Relaxed structures from a DFT study of interstitial F in amorphous Ga-Zn oxide (Ga:Zn = 1:1)

They can include metastable forms and reference structures, such as a clean host or a free molecule. Learned potentials proposed many of the starting structures, and made any amorphous part.

A periodic cell (FGa36O90Zn36, charge -1), relaxed in r2SCAN:
163
Lattice="12.65 0 0 0 12.65 0 0 0 12.65" pbc="T T T"
O 5.376 3.445 0.147
O 7.866 7.165 0.06
O 7.159 10.016 0.165
O 10.184 9.192 0.327
Zn 10.64 0.12 0.452
O 5.571 0.463 0.455
Ga 6.507 8.322 0.568
O 11.128 6.463 0.691
Ga 3.896 12.315 0.733
Ga 9.219 3.123 0.837
Ga 3.93 4.268 0.942
Zn 7.055 11.88 0.935
Zn 9.532 7.48 1.028
O 4.231 10.505 0.969
O 10.64 1.941 1.093
Ga 6.112 2.102 1.147
O 2.584 2.988 1.136
Zn 2.501 9.466 1.198
O 1.17 5.904 1.273
Zn 11.647 9.862 1.288
O 0.864 10.593 1.268
O 7.869 2.088 1.652
O 9.568 4.466 2.012
Ga 12.083 5.576 1.978
O 11.253 11.788 2.042
O 3.994 5.666 2.097
O 0.56 1.144 2.316
O 3.33 0.31 2.375
O 6.098 8.319 2.364
Ga 2.307 1.812 2.524
Ga 11.67 2.251 2.536
Ga 0.412 11.953 2.45
Ga 2.345 6.413 2.56
O 12.459 3.887 2.666
O 2.325 8.253 2.686
O 5.296 2.459 2.799
O 6.424 11.963 2.845
O 9.099 7.301 2.917
Zn 5.483 6.599 3.017
Zn 5.198 10.146 3.021
Ga 8.605 5.45 3.187
O 11.579 9.214 3.16
O 6.755 5.14 3.255
Zn 5.042 0.554 3.365
Zn 8.508 1.831 3.505
O 8.721 10.136 3.455
O 11.934 6.51 3.592
Zn 10.38 10.97 3.563
Zn 7.645 8.578 3.829
Zn 0.785 9.236 3.785
Ga 10.633 7.786 3.924
O 9.036 0.117 4.136
O 10.65 2.196 4.118
Ga 6.074 3.604 4.081
O 0.912 11.236 4.062
O 2.207 2.458 4.217
O 2.003 5.606 4.191
O 3.645 10.302 4.186
Zn 0.974 3.912 4.253
Ga 7.64 11.432 4.256
Zn 3.279 8.507 4.62
O 6.385 9.968 4.615
O 9.464 5.347 4.77
O 4.549 7.008 4.757
O 7.49 2.776 4.864
Zn 10.765 4.003 5.032
O 4.354 0.728 5.178
O 4.599 3.807 5.195
Zn 0.437 6.446 5.229
O 7.448 7.413 5.328
O 1.446 8.238 5.336
O 11.077 11.581 5.302
Ga 10.465 0.746 5.375
Zn 3.535 5.435 5.398
Ga 3.537 2.345 5.483
Zn 3.37 11.554 5.552
O 12.523 4.451 5.718
O 10.586 8.352 5.695
Ga 0.279 11.81 5.706
O 12.384 1.007 6.082
Ga 5.863 7.095 6.125
O 7.266 11.968 6.086
Zn 8.272 5.817 6.195
Zn 5.674 0.329 6.547
Zn 6.157 10.038 6.472
Zn 10.781 10.103 6.647
O 1.912 12.292 6.606
F 9.773 3.53 6.665
Zn 7.874 2.697 6.805
O 9.44 1.104 6.898
O 6.447 5.527 6.948
O 2.594 2.502 7.109
O 0.134 10.435 7.126
O 4.7 11.279 7.066
Ga 1.169 1.259 7.244
O 3.076 5.618 7.248
O 12.466 6.792 7.199
Zn 0.896 8.53 7.168
Ga 10.699 7.343 7.273
O 5.045 8.242 7.316
O 6.272 1.83 7.533
Ga 8.449 12.287 7.463
Zn 12.633 4.819 7.593
O 9.445 6.144 7.653
O 9.514 10.891 7.79
O 7.091 9.727 8.109
Zn 3.436 7.298 8.203
Ga 2.985 4.065 8.258
Zn 10.123 2.224 8.457
O 10.446 8.661 8.532
Ga 1.056 11.249 8.583
O 2.067 8.57 8.662
O 8.495 3.354 8.833
Zn 5.965 5.309 8.752
O 0.556 0.463 8.85
O 11.379 3.792 8.877
O 1.299 4.178 8.904
Ga 8.755 9.473 8.867
Ga 4.415 11.136 8.859
Zn 9.755 4.92 9.045
Ga 6.003 8.506 9.064
O 7.816 0.078 9.151
Ga 6.341 1.168 9.245
O 4.524 4.087 9.228
O 2.69 11.534 9.342
O 4.955 6.92 9.541
O 4.988 0.047 9.669
O 10.47 0.949 9.842
O 7.673 8.097 9.889
O 4.928 9.757 9.943
O 0.352 10.324 10.04
Ga 0.046 3.726 10.179
Zn 11.274 9.442 10.161
Zn 3.209 0.492 10.32
Ga 12.153 0.725 10.423
O 7.044 5.237 10.43
Ga 1.417 8.599 10.444
Ga 7.784 3.528 10.532
O 9.457 10.32 10.464
Zn 9.161 12.383 10.484
O 6.308 2.417 10.589
O 9.864 6.147 10.632
O 3.175 2.322 10.782
Ga 4.662 3.348 10.947
Ga 8.113 6.662 10.933
O 2.395 7.052 10.915
O 12.321 7.976 10.949
O 0.288 2.224 11.165
Ga 4.169 6.687 11.191
O 12.624 5.063 11.392
Ga 11.444 6.47 11.52
O 9.055 3.348 11.743
Zn 4.242 9.681 11.724
O 2.275 9.592 11.841
O 12.061 12.234 11.842
O 3.643 4.992 11.859
Zn 1.083 11.209 11.903
Zn 1.642 5.729 12.058
O 2.508 0.04 12.214
Zn 1.9 2.028 12.205
Ga 8.894 10.218 12.235
O 4.957 7.906 12.313
O 8.853 12.092 12.507

A periodic cell (FGa36O90Zn36, charge -1), relaxed in HSE06:
163
Lattice="12.65 0 0 0 12.65 0 0 0 12.65" pbc="T T T"
O 5.366 3.437 0.143
O 7.866 7.173 0.052
O 7.169 10.012 0.171
O 10.182 9.192 0.334
Zn 10.646 0.125 0.452
O 5.576 0.465 0.465
Ga 6.51 8.324 0.57
O 11.128 6.448 0.683
Ga 3.901 12.319 0.735
Ga 9.214 3.121 0.841
Ga 3.927 4.266 0.935
Zn 7.054 11.875 0.933
Zn 9.534 7.47 1.026
O 4.226 10.514 0.958
O 10.636 1.945 1.103
Ga 6.114 2.107 1.144
O 2.583 2.987 1.133
Zn 2.5 9.48 1.201
O 1.169 5.906 1.277
Zn 11.641 9.863 1.301
O 0.862 10.603 1.271
O 7.867 2.087 1.652
O 9.541 4.473 2.003
Ga 12.088 5.585 1.979
O 11.253 11.787 2.042
O 3.987 5.664 2.087
O 0.556 1.145 2.323
O 3.333 0.324 2.366
O 6.102 8.313 2.362
Ga 2.301 1.815 2.519
Ga 11.668 2.255 2.539
Ga 0.405 11.956 2.452
Ga 2.346 6.415 2.558
O 12.445 3.893 2.662
O 2.322 8.251 2.681
O 5.305 2.463 2.792
O 9.105 7.298 2.92
O 6.427 11.961 2.853
Zn 5.477 6.594 3.016
Zn 5.209 10.146 3.038
Ga 8.599 5.452 3.188
O 11.579 9.216 3.165
O 6.752 5.139 3.263
Zn 5.043 0.564 3.358
Zn 8.503 1.821 3.506
O 8.728 10.136 3.481
O 11.927 6.518 3.588
Zn 10.38 10.983 3.57
Zn 7.644 8.58 3.832
Zn 0.786 9.243 3.786
Ga 10.631 7.795 3.922
O 9.039 0.115 4.145
O 10.658 2.189 4.122
Ga 6.071 3.603 4.079
O 0.901 11.242 4.062
O 2.21 2.47 4.204
Zn 0.971 3.922 4.244
O 2.004 5.612 4.186
O 3.652 10.295 4.194
Ga 7.643 11.43 4.263
Zn 3.271 8.501 4.618
O 6.393 9.973 4.625
O 9.445 5.33 4.768
O 4.551 7.007 4.762
O 7.474 2.76 4.858
Zn 10.757 4.002 5.039
O 4.359 0.736 5.175
O 4.594 3.8 5.185
Zn 0.434 6.451 5.223
O 7.44 7.422 5.334
O 1.443 8.243 5.336
O 11.081 11.587 5.31
Ga 10.467 0.746 5.381
Zn 3.538 5.432 5.395
Ga 3.53 2.343 5.475
Zn 3.381 11.558 5.554
O 12.52 4.457 5.71
O 10.586 8.354 5.692
Ga 0.28 11.816 5.709
O 12.387 1.005 6.088
Ga 5.862 7.093 6.128
O 7.272 11.97 6.09
Zn 8.273 5.84 6.2
Zn 5.677 0.329 6.542
Zn 6.161 10.042 6.482
O 1.912 12.298 6.589
F 9.759 3.517 6.663
Zn 10.782 10.11 6.651
Zn 7.873 2.67 6.794
O 9.443 1.095 6.903
O 6.446 5.537 6.953
O 2.59 2.499 7.1
O 0.14 10.444 7.13
O 4.704 11.282 7.069
Ga 1.175 1.25 7.242
O 3.085 5.615 7.247
O 12.462 6.798 7.192
Zn 0.894 8.531 7.17
Ga 10.701 7.35 7.266
O 5.054 8.237 7.322
O 6.277 1.816 7.543
Ga 8.451 12.283 7.467
Zn 12.626 4.824 7.586
O 9.466 6.14 7.643
O 9.507 10.886 7.793
O 7.094 9.723 8.117
Ga 2.982 4.064 8.249
Zn 3.442 7.295 8.211
Zn 10.116 2.224 8.472
O 10.44 8.662 8.523
Ga 1.047 11.25 8.594
O 2.057 8.551 8.669
O 0.555 0.46 8.845
O 8.499 3.352 8.847
Zn 5.956 5.309 8.755
O 11.381 3.798 8.874
O 1.298 4.174 8.888
Ga 8.753 9.47 8.871
Ga 4.414 11.136 8.857
Zn 9.753 4.92 9.042
Ga 6.003 8.508 9.067
O 7.819 0.076 9.152
O 4.512 4.087 9.228
Ga 6.345 1.161 9.251
O 2.69 11.541 9.321
O 4.956 6.924 9.552
O 4.998 0.035 9.671
O 10.477 0.94 9.844
O 7.672 8.088 9.881
O 4.924 9.757 9.936
O 0.351 10.32 10.041
Ga 0.051 3.733 10.165
Zn 11.276 9.428 10.151
Zn 3.228 0.485 10.325
Ga 12.157 0.734 10.42
O 7.051 5.237 10.428
Ga 1.413 8.595 10.449
Ga 7.779 3.528 10.535
O 9.455 10.307 10.468
Zn 9.165 12.371 10.48
O 6.303 2.422 10.579
O 9.86 6.144 10.636
O 3.182 2.319 10.779
Ga 4.659 3.348 10.941
Ga 8.111 6.661 10.932
O 2.403 7.062 10.936
O 12.32 7.966 10.945
O 0.295 2.233 11.146
Ga 4.172 6.689 11.198
O 12.632 5.07 11.374
Ga 11.442 6.462 11.515
Zn 4.233 9.673 11.72
O 9.034 3.336 11.754
O 2.268 9.591 11.84
O 12.075 12.252 11.84
O 3.651 4.996 11.86
Zn 1.089 11.214 11.908
Zn 1.64 5.734 12.06
O 2.523 0.042 12.21
Zn 1.905 2.027 12.194
Ga 8.899 10.214 12.237
O 4.967 7.907 12.311
O 8.863 12.083 12.504

A periodic cell (Ga36O90Zn36), relaxed in r2SCAN:
162
Lattice="12.65 0 0 0 12.65 0 0 0 12.65" pbc="T T T"
O 5.4 3.466 0.131
O 7.883 7.189 0.054
O 7.177 10.032 0.154
Zn 10.662 0.16 0.423
O 10.177 9.21 0.372
O 5.614 0.493 0.467
Ga 6.52 8.345 0.575
O 11.181 6.555 0.694
Ga 3.934 12.338 0.726
Ga 9.246 3.167 0.764
Ga 3.954 4.284 0.934
Zn 7.066 11.884 0.929
O 10.681 1.999 1.035
O 4.267 10.529 0.954
Ga 6.153 2.139 1.144
O 2.6 3.015 1.135
Zn 9.532 7.476 1.061
Zn 2.536 9.493 1.18
O 1.168 5.88 1.296
Zn 11.678 9.897 1.26
O 0.895 10.618 1.264
O 7.91 2.183 1.668
O 9.582 4.579 1.878
Ga 12.073 5.622 1.993
O 11.287 11.842 2.02
O 4.013 5.681 2.093
O 0.597 1.19 2.288
O 3.365 0.318 2.372
O 6.149 8.336 2.382
Ga 0.449 11.995 2.424
Ga 2.36 1.827 2.518
Ga 11.696 2.258 2.496
Ga 2.369 6.434 2.542
O 2.366 8.272 2.663
O 5.313 2.469 2.788
O 12.358 3.946 2.794
O 6.468 11.952 2.856
Zn 5.505 6.609 2.998
O 9.13 7.263 2.979
Zn 5.252 10.164 3.042
O 11.656 9.259 3.134
O 6.758 5.136 3.247
Ga 8.611 5.411 3.168
Zn 5.084 0.561 3.358
Zn 8.515 1.874 3.536
O 8.8 10.12 3.542
Zn 10.405 11.064 3.536
O 11.848 6.485 3.657
Zn 0.865 9.309 3.762
Ga 10.666 7.903 3.9
Zn 7.682 8.574 3.867
O 0.95 11.3 4.047
O 9.068 0.145 4.126
O 10.656 2.226 4.072
Ga 6.072 3.61 4.082
O 2.245 2.468 4.212
O 2.02 5.652 4.188
O 3.687 10.317 4.185
Zn 1.056 3.934 4.27
Ga 7.689 11.442 4.279
Zn 3.337 8.517 4.606
O 6.44 9.976 4.649
Zn 10.954 4.137 4.756
O 9.277 4.924 4.784
O 4.609 7.021 4.76
O 7.402 2.692 4.928
O 4.371 0.736 5.164
O 4.605 3.831 5.198
Zn 0.481 6.513 5.217
O 1.497 8.291 5.311
O 11.1 11.644 5.295
Ga 10.513 0.818 5.351
Zn 3.56 5.465 5.396
O 7.535 7.402 5.377
Ga 3.567 2.353 5.496
Zn 3.379 11.576 5.543
O 12.556 4.467 5.719
O 10.604 8.412 5.681
Ga 0.302 11.858 5.69
O 12.407 1.064 6.06
Ga 5.921 7.082 6.127
O 7.322 12.039 6.092
Zn 8.318 5.796 6.206
Zn 5.683 0.317 6.532
Zn 6.175 10.053 6.496
Zn 10.79 10.162 6.627
O 1.927 12.334 6.596
O 9.466 1.336 6.846
Zn 7.683 2.755 6.854
O 6.502 5.51 6.961
O 2.606 2.54 7.106
Zn 0.966 8.597 7.148
O 0.149 10.472 7.103
O 4.708 11.284 7.071
Ga 1.183 1.302 7.237
O 3.109 5.654 7.244
O 12.542 6.863 7.173
Ga 10.764 7.385 7.232
O 5.121 8.236 7.322
O 9.762 5.921 7.439
Ga 8.524 12.421 7.43
O 6.134 1.831 7.576
Zn 12.638 4.89 7.583
O 9.557 10.998 7.788
Zn 3.471 7.324 8.208
O 7.085 9.829 8.158
Ga 2.989 4.101 8.252
Zn 10.137 2.221 8.525
O 10.4 8.669 8.491
Ga 1.069 11.292 8.562
O 8.531 3.423 8.651
O 2.116 8.607 8.658
O 0.556 0.497 8.828
O 11.38 3.78 8.843
Zn 5.948 5.348 8.754
Ga 8.759 9.557 8.848
O 1.297 4.231 8.887
Ga 4.422 11.127 8.865
O 7.89 0.219 9.114
Zn 9.819 4.989 9.076
Ga 6.029 8.524 9.071
O 4.519 4.131 9.235
Ga 6.308 1.139 9.266
O 2.704 11.583 9.316
O 4.972 6.937 9.563
O 7.707 8.097 9.838
O 5.048 12.614 9.781
O 10.498 0.946 9.864
O 4.904 9.729 9.935
O 0.366 10.352 10.007
Zn 11.29 9.469 10.103
Ga 0.059 3.746 10.158
Zn 3.249 0.497 10.333
Ga 12.192 0.742 10.423
Ga 7.821 3.536 10.42
O 7.121 5.251 10.366
Ga 1.438 8.632 10.429
O 6.333 2.459 10.539
O 9.476 10.342 10.457
Zn 9.161 12.404 10.492
O 9.887 6.183 10.626
O 3.211 2.33 10.77
Ga 4.683 3.375 10.939
Ga 8.128 6.694 10.93
O 2.387 7.076 10.936
O 12.329 8.012 10.903
O 0.32 2.252 11.148
Ga 4.162 6.716 11.205
O 12.617 5.083 11.378
Ga 11.473 6.519 11.52
O 9.079 3.289 11.643
Zn 4.269 9.705 11.729
O 2.293 9.626 11.825
O 12.101 12.257 11.842
O 3.644 5.013 11.863
Zn 1.116 11.235 11.896
Zn 1.641 5.731 12.064
O 2.537 0.066 12.219
Zn 1.931 2.051 12.195
Ga 8.918 10.232 12.235
O 4.966 7.921 12.334
O 8.874 12.11 12.502
